Relaxed structures: Pnma BaH2(100) on P31c Ge3N4(10-10)

3 cells of BaH2(100) on 2 of Ge3N4(10-10), with [001] along [1-210]; the film is strained by +4.9% and −4.1% in the plane and −0.5% along its normal. The learned potential PET-MAD placed the film on the substrate, for up to three pairs of terminations. DFT then relaxed up to 6 Å on each side of the interface, with the rest of the substrate held and the rest of the film rigid, and the same atoms of each slab alone.

The interface (36 Ba, 72 Ge, 72 H and 96 N atoms), relaxed in r2SCAN+rVV10:
276
Lattice="0 8.2073 0 -11.8711 0 0 0 0 53.76" pbc="T T F"
Ge -6.013 0.799 6.673
Ge -0.078 0.799 6.673
N -10.157 1.063 6.819
N -4.222 1.063 6.819
N -9.619 4.078 7.028
N -3.684 4.078 7.028
N -7.36 1.734 7.303
N -1.425 1.734 7.303
N -11.764 7.285 7.255
N -5.828 7.285 7.255
Ge -9.124 2.467 7.367
Ge -3.189 2.467 7.367
N -8.726 6.63 7.645
N -2.79 6.63 7.645
Ge -10.057 7.738 7.914
Ge -4.122 7.738 7.914
Ge -9.059 4.948 8.491
Ge -3.124 4.948 8.491
Ge -7.123 6.827 8.477
Ge -1.187 6.827 8.477
Ge -7.186 1.698 9.216
Ge -1.251 1.698 9.216
N -7.273 5.161 9.203
N -1.338 5.161 9.203
N -8.803 2.528 9.317
N -2.868 2.528 9.317
N -10.173 0.004 9.689
N -4.238 0.004 9.689
N -11.663 2.604 9.724
N -5.728 2.604 9.724
N -7.145 8.18 9.724
N -1.21 8.18 9.724
N -10.307 5.278 9.867
N -4.372 5.278 9.867
Ge -5.962 4.372 10.203
Ge -0.026 4.372 10.203
Ge -10.144 1.727 10.27
Ge -4.208 1.727 10.27
Ge -10.12 6.816 10.852
Ge -4.184 6.816 10.852
Ge -7.14 7.851 11.496
Ge -1.205 7.851 11.496
N -11.611 6.886 11.913
N -8.644 6.915 11.93
N -5.676 6.886 11.913
N -2.708 6.915 11.93
N -6.308 4.104 12.027
N -0.373 4.104 12.027
N -10.255 1.777 12.099
N -4.32 1.777 12.099
N -7.288 1.226 12.417
N -1.352 1.226 12.417
Ge -5.936 2.436 12.707
Ge -0.001 2.436 12.707
Ge -5.936 5.526 13.132
Ge -0.001 5.526 13.132
Ge -8.904 1.423 13.292
Ge -2.968 1.423 13.292
Ge -8.904 6.54 13.717
Ge -2.968 6.54 13.717
N -10.255 5.329 14.007
N -4.32 5.329 14.007
N -7.288 5.88 14.325
N -1.352 5.88 14.325
N -9.276 0 14.396
N -3.34 0 14.396
N -11.611 2.811 14.494
N -8.644 2.782 14.511
N -5.676 2.811 14.494
N -2.708 2.782 14.511
Ge -10.109 3.767 14.965
Ge -4.173 3.767 14.965
Ge -7.141 2.712 15.574
Ge -1.206 2.712 15.574
Ge -8.904 0.245 16.181
Ge -2.968 0.245 16.181
Ge -7.141 5.831 16.157
Ge -1.206 5.831 16.157
N -7.288 1.101 16.448
N -1.352 1.101 16.448
N -8.644 6.717 16.749
N -2.708 6.717 16.749
N -10.104 4.104 16.766
N -7.136 4.104 16.766
N -4.168 4.104 16.766
N -1.201 4.104 16.766
N -11.611 6.717 16.782
N -5.676 6.717 16.782
N -10.255 1.101 17.084
N -4.32 1.101 17.084
Ge -5.936 0.245 17.351
Ge -0.001 0.245 17.351
Ge -10.109 5.831 17.375
Ge -4.173 5.831 17.375
Ge -10.109 2.712 17.957
Ge -4.173 2.712 17.957
Ge -7.141 3.767 18.567
Ge -1.206 3.767 18.567
N -11.611 2.782 19.021
N -8.644 2.811 19.038
N -5.676 2.782 19.021
N -2.708 2.811 19.038
N -6.308 0 19.135
N -0.373 0 19.135
N -10.255 5.88 19.207
N -4.32 5.88 19.207
N -7.288 5.329 19.525
N -1.352 5.329 19.525
Ge -5.936 6.54 19.815
Ge -0.001 6.54 19.815
Ge -5.936 1.423 20.239
Ge -0.001 1.423 20.239
Ge -8.904 5.526 20.4
Ge -2.968 5.526 20.4
Ge -8.904 2.436 20.824
Ge -2.968 2.436 20.824
N -10.255 1.226 21.114
N -4.32 1.226 21.114
N -7.288 1.777 21.432
N -1.352 1.777 21.432
N -9.276 4.104 21.504
N -3.34 4.104 21.504
N -11.611 6.915 21.602
N -8.644 6.886 21.618
N -5.676 6.915 21.602
N -2.708 6.886 21.618
Ge -4.171 7.855 22.034
Ge -10.112 7.865 22.077
Ge -7.155 6.816 22.666
Ge -1.2 6.821 22.707
Ge -7.215 1.738 23.25
Ge -1.201 1.748 23.261
Ge -8.939 4.369 23.329
Ge -2.982 4.375 23.304
N -7.349 5.294 23.695
N -1.385 5.252 23.67
N -7.156 0.009 23.812
N -2.731 2.624 23.797
N -4.151 8.199 23.806
N -1.212 0.022 23.888
N -8.697 2.616 23.886
N -11.662 2.682 23.908
N -10.129 8.199 23.857
N -5.842 2.575 24.14
Ge -4.191 1.73 24.312
N -10.26 5.193 24.311
N -4.286 5.175 24.318
Ge -10.2 1.72 24.436
Ge -0.047 4.39 24.683
Ge -6.049 4.93 24.986
Ge -4.124 6.845 25.039
Ge -10.173 6.844 25.147
Ge -7.139 7.713 25.564
Ge -1.109 7.8 25.691
N -5.745 6.615 25.924
Ge -6.193 2.385 26.006
N -4.406 1.764 26.154
N -11.612 6.844 26.227
N -10.349 1.659 26.274
N -8.747 7.188 26.273
N -2.846 7.215 26.305
N -0.393 4.088 26.441
N -6.506 4.043 26.536
N -7.19 1.007 26.642
N -1.399 1.105 26.807
Ge -0.066 2.411 26.926
Ge -3.195 0.734 26.966
Ge -9.008 0.794 27.183
H -8.673 2.111 28.285
Ba -8.191 5.265 28.282
H -3.765 0.475 28.407
H -9.547 8.174 28.425
H -11.774 2.508 28.497
Ba -0.311 5.697 28.615
Ba -4.405 5.874 28.806
Ba -6.058 1.616 29.187
H -2.423 4.131 29.487
H -6.836 7.292 29.586
H -10.142 4.182 29.684
H -6.188 4.161 29.67
H -0.107 8.193 29.827
Ba -2.06 1.469 29.855
H -4.343 0.013 29.99
Ba -10.092 1.532 30.186
H -2.248 7.068 30.602
H -9.952 7.234 30.957
H -7.752 1.995 31.119
H -4.196 2.339 31.139
H -0.248 2.496 31.362
H -4.349 5.504 31.519
H -0.241 5.376 31.682
H -8.016 5.345 31.769
Ba -2.263 4.051 32.309
Ba -6.128 3.811 32.357
Ba -10.105 4.111 32.407
Ba -7.972 7.785 32.488
Ba -0.184 7.772 32.463
Ba -4.132 7.912 32.504
H -10.058 1.329 33.109
H -6.101 1.329 33.109
H -2.144 1.329 33.109
H -10.058 6.307 33.861
H -6.101 6.307 33.861
H -2.144 6.307 33.861
H -8.079 3.402 34.305
H -4.122 3.402 34.305
H -0.165 3.402 34.305
H -8.079 0.171 35.06
H -4.122 0.171 35.06
H -0.165 0.171 35.06
Ba -10.057 1.738 35.708
Ba -6.1 1.738 35.708
Ba -2.143 1.738 35.708
Ba -8.079 5.842 35.813
Ba -4.122 5.842 35.813
Ba -0.165 5.842 35.813
H -10.058 4.274 36.464
H -6.101 4.274 36.464
H -2.144 4.274 36.464
H -10.058 7.503 37.217
H -6.101 7.503 37.217
H -2.144 7.503 37.217
H -8.079 2.203 37.661
H -4.122 2.203 37.661
H -0.165 2.203 37.661
H -8.079 5.433 38.414
H -4.122 5.433 38.414
H -0.165 5.433 38.414
Ba -10.057 3.867 39.064
Ba -6.1 3.867 39.064
Ba -2.143 3.867 39.064
Ba -8.079 7.97 39.168
Ba -4.122 7.97 39.168
Ba -0.165 7.97 39.168
H -10.058 1.329 39.819
H -6.101 1.329 39.819
H -2.144 1.329 39.819
H -10.058 6.307 40.572
H -6.101 6.307 40.572
H -2.144 6.307 40.572
H -8.079 3.402 41.016
H -4.122 3.402 41.016
H -0.165 3.402 41.016
H -8.079 0.171 41.77
H -4.122 0.171 41.77
H -0.165 0.171 41.77
Ba -10.056 1.736 42.456
Ba -6.099 1.736 42.456
Ba -2.142 1.736 42.456
Ba -8.076 5.859 42.518
Ba -4.119 5.859 42.518
Ba -0.162 5.859 42.518
H -10.056 4.28 43.179
H -6.099 4.28 43.179
H -2.142 4.28 43.179
H -10.057 7.511 43.951
H -6.1 7.511 43.951
H -2.143 7.511 43.951
H -8.078 2.256 44.436
H -4.121 2.256 44.436
H -0.164 2.256 44.436
H -8.08 5.307 45.056
H -4.123 5.307 45.056
H -0.166 5.307 45.056
Ba -10.054 3.886 45.761
Ba -6.097 3.886 45.761
Ba -2.14 3.886 45.761
Ba -8.074 7.865 46.033
Ba -4.117 7.865 46.033
Ba -0.16 7.865 46.033
H -10.054 1.374 46.677
H -6.097 1.374 46.677
H -2.14 1.374 46.677
H -10.053 6.29 46.982
H -6.096 6.29 46.982
H -2.139 6.29 46.982

The strained slab of Pnma BaH2(100) alone (36 Ba and 72 H atoms), relaxed in r2SCAN+rVV10:
108
Lattice="0 8.2073 0 -11.8711 0 0 0 0 33.6" pbc="T T F"
H -8.104 3.401 7.293
H -4.148 3.399 7.293
H -0.191 3.401 7.293
H -8.105 0.091 7.582
H -4.148 0.089 7.582
H -0.19 0.091 7.58
Ba -10.084 1.827 8.223
Ba -6.127 1.826 8.225
Ba -2.169 1.825 8.224
Ba -8.107 5.793 8.502
Ba -4.149 5.79 8.501
Ba -0.192 5.793 8.5
H -10.085 4.363 9.189
H -6.128 4.362 9.19
H -2.17 4.363 9.189
H -10.086 7.419 9.818
H -6.129 7.421 9.818
H -2.171 7.423 9.816
H -8.108 2.192 10.29
H -4.15 2.192 10.29
H -0.193 2.192 10.29
H -8.11 5.422 11.067
H -4.152 5.423 11.066
H -0.196 5.423 11.066
Ba -10.089 3.843 11.735
Ba -6.131 3.844 11.737
Ba -2.173 3.844 11.736
Ba -8.109 7.957 11.801
Ba -4.152 7.958 11.8
Ba -0.195 7.957 11.801
H -10.089 1.311 12.477
H -6.132 1.311 12.477
H -2.175 1.311 12.477
H -10.089 6.29 13.23
H -6.132 6.29 13.23
H -2.175 6.29 13.23
H -8.11 3.384 13.674
H -4.153 3.384 13.674
H -0.196 3.384 13.674
H -8.11 0.154 14.428
H -4.153 0.154 14.428
H -0.196 0.154 14.428
Ba -10.088 1.72 15.077
Ba -6.131 1.72 15.077
Ba -2.174 1.72 15.077
Ba -8.11 5.824 15.181
Ba -4.152 5.824 15.181
Ba -0.196 5.824 15.181
H -10.089 4.257 15.832
H -6.132 4.257 15.832
H -2.175 4.257 15.832
H -10.089 7.486 16.585
H -6.132 7.486 16.585
H -2.175 7.486 16.585
H -8.11 2.185 17.029
H -4.153 2.185 17.029
H -0.196 2.185 17.029
H -8.11 5.415 17.783
H -4.153 5.415 17.783
H -0.196 5.415 17.783
Ba -10.088 3.849 18.432
Ba -6.131 3.849 18.432
Ba -2.174 3.849 18.432
Ba -8.11 7.952 18.536
Ba -4.153 7.952 18.536
Ba -0.196 7.952 18.536
H -10.089 1.311 19.188
H -6.132 1.311 19.188
H -2.175 1.311 19.188
H -10.089 6.29 19.94
H -6.132 6.29 19.94
H -2.175 6.29 19.94
H -8.11 3.384 20.384
H -4.153 3.384 20.384
H -0.196 3.384 20.384
H -8.11 0.154 21.139
H -4.153 0.154 21.139
H -0.196 0.154 21.139
Ba -10.087 1.718 21.825
Ba -6.13 1.718 21.825
Ba -2.173 1.718 21.825
Ba -8.107 5.842 21.886
Ba -4.15 5.842 21.886
Ba -0.193 5.842 21.886
H -10.087 4.263 22.547
H -6.13 4.263 22.547
H -2.173 4.263 22.547
H -10.088 7.493 23.32
H -6.131 7.493 23.32
H -2.174 7.493 23.32
H -8.109 2.238 23.804
H -4.152 2.238 23.804
H -0.195 2.238 23.804
H -8.11 5.29 24.424
H -4.153 5.29 24.424
H -0.196 5.29 24.424
Ba -10.085 3.868 25.13
Ba -6.128 3.868 25.13
Ba -2.171 3.868 25.13
Ba -8.105 7.848 25.401
Ba -4.148 7.848 25.401
Ba -0.191 7.848 25.401
H -10.085 1.356 26.046
H -6.128 1.356 26.046
H -2.171 1.356 26.046
H -10.084 6.273 26.351
H -6.127 6.273 26.351
H -2.169 6.273 26.351
